Relaxed structures: P-3m1 HfS2(0001) on P-3m1 CaZn2As2(0001)

4 cells of HfS2(0001) on 3 of CaZn2As2(0001), with [2-1-10] along [1-100]; the film is strained by −1.4% and −1.4% in the plane and +0.8% along its normal. The learned potential PET-MAD placed the film on the substrate, for up to three pairs of terminations. DFT then relaxed up to 6 Å on each side of the interface, with the rest of the substrate held and the rest of the film rigid, and the same atoms of each slab alone.

The interface (24 As, 12 Ca, 16 Hf, 32 S and 24 Zn atoms), relaxed in r2SCAN+rVV10:
108
Lattice="0 7.1596 0 -6.2004 -3.5798 0 0 0 64" pbc="T T F"
Zn -4.133 -2.385 7.479
Zn -2.067 1.195 7.479
Zn 0 4.774 7.479
As -2.07 -1.192 7.853
As -4.136 2.387 7.853
As -0.003 2.387 7.853
Ca -6.198 -3.575 9.792
Ca -4.131 0.005 9.792
Ca -2.064 3.585 9.792
As -4.134 -2.386 11.593
As -2.067 1.194 11.593
As 0 4.773 11.593
Zn -2.067 -1.193 12.36
Zn -4.134 2.386 12.36
Zn 0 2.386 12.36
Zn -4.134 -2.386 14.175
Zn -2.067 1.193 14.175
Zn 0 4.773 14.175
As -2.067 -1.193 14.947
As -4.134 2.386 14.947
As 0 2.386 14.947
Ca -4.134 0 16.749
Ca 0 0 16.749
Ca -2.067 3.58 16.749
As -4.134 -2.386 18.551
As -2.067 1.193 18.551
As 0 4.773 18.551
Zn -2.067 -1.193 19.323
Zn -4.134 2.386 19.323
Zn 0 2.386 19.323
Zn -4.134 -2.386 21.138
Zn -2.067 1.193 21.138
Zn 0 4.773 21.138
As -2.067 -1.193 21.91
As -4.134 2.386 21.91
As 0 2.386 21.91
Ca -4.134 0 23.712
Ca 0 0 23.712
Ca -2.067 3.58 23.712
As -4.134 -2.386 25.514
As -2.067 1.193 25.514
As 0 4.773 25.514
Zn -2.067 -1.193 26.286
Zn -4.134 2.386 26.286
Zn 0 2.386 26.286
Zn -4.134 -2.386 28.1
Zn -2.067 1.193 28.1
Zn 0 4.773 28.1
As -0.002 2.389 28.846
As -2.07 -1.192 28.857
As -4.136 2.388 28.856
Ca -4.153 -0.007 30.681
Ca -0.002 0.022 30.678
Ca -2.054 3.572 30.681
As -4.154 -2.376 32.537
As -2.049 1.208 32.538
As -0.001 4.758 32.529
Zn -2.072 -1.189 32.971
Zn -4.141 2.39 32.978
Zn -0.003 2.397 33.245
S -6.151 -1.086 35.82
S -3.059 0.709 35.879
S -6.142 2.507 35.872
S -3.042 4.279 35.876
Hf -4.069 -1.086 37.333
Hf -0.991 0.7 37.339
Hf -0.983 4.302 37.334
Hf -4.081 2.498 37.357
S -5.119 -2.857 38.79
S -2.013 -1.081 38.801
S -5.12 0.7 38.788
S -1.998 2.502 38.79
S -6.143 -1.072 41.782
S -3.042 0.718 41.782
S -6.143 2.508 41.782
S -3.042 4.297 41.782
Hf -4.076 -1.071 43.241
Hf -0.976 0.719 43.241
Hf -4.076 2.509 43.241
Hf -0.976 4.298 43.241
S -5.111 -2.861 44.7
S -2.011 -1.071 44.7
S -5.111 0.719 44.7
S -2.011 2.509 44.7
S -6.143 -1.072 47.717
S -3.042 0.718 47.717
S -6.143 2.508 47.717
S -3.042 4.297 47.717
Hf -4.076 -1.071 49.176
Hf -0.976 0.719 49.176
Hf -4.076 2.509 49.176
Hf -0.976 4.298 49.176
S -5.111 -2.861 50.635
S -2.011 -1.071 50.635
S -5.111 0.719 50.635
S -2.011 2.509 50.635
S -6.143 -1.066 53.644
S -3.043 0.724 53.644
S -6.143 2.514 53.644
S -3.043 4.304 53.644
Hf -4.078 -1.071 55.101
Hf -0.978 0.719 55.101
Hf -4.078 2.509 55.101
Hf -0.978 4.299 55.101
S -5.11 -2.855 56.561
S -2.01 -1.065 56.561
S -5.11 0.725 56.561
S -2.01 2.515 56.561

The strained slab of P-3m1 HfS2(0001) alone (16 Hf and 32 S atoms), relaxed in r2SCAN+rVV10:
48
Lattice="0 7.1596 0 -6.2004 -3.5798 0 0 0 34.56" pbc="T T F"
S -6.141 -1.069 6.933
S -3.041 0.721 6.933
S -6.141 2.51 6.933
S -3.042 4.3 6.933
Hf -4.07 -1.071 8.392
Hf -0.97 0.717 8.391
Hf -4.072 2.508 8.395
Hf -0.972 4.296 8.394
S -2.008 -1.068 9.85
S -5.109 -2.858 9.85
S -5.108 0.721 9.851
S -2.008 2.511 9.85
S -6.139 -1.066 12.848
S -3.039 0.724 12.848
S -6.139 2.514 12.848
S -3.039 4.303 12.848
Hf -4.072 -1.065 14.307
Hf -0.972 0.725 14.307
Hf -4.072 2.515 14.307
Hf -0.972 4.304 14.307
S -5.108 -2.855 15.766
S -2.008 -1.065 15.766
S -5.108 0.725 15.766
S -2.008 2.515 15.766
S -6.139 -1.066 18.783
S -3.039 0.724 18.783
S -6.139 2.514 18.783
S -3.039 4.303 18.783
Hf -4.072 -1.065 20.242
Hf -0.972 0.725 20.242
Hf -4.072 2.515 20.242
Hf -0.972 4.304 20.242
S -5.108 -2.855 21.701
S -2.008 -1.065 21.701
S -5.108 0.725 21.701
S -2.008 2.515 21.701
S -6.139 -1.06 24.71
S -3.039 0.73 24.71
S -6.139 2.52 24.71
S -3.039 4.31 24.71
Hf -4.074 -1.065 26.168
Hf -0.974 0.725 26.168
Hf -4.074 2.515 26.168
Hf -0.974 4.304 26.168
S -5.107 -2.849 27.627
S -2.006 -1.059 27.627
S -5.107 0.731 27.627
S -2.006 2.521 27.627
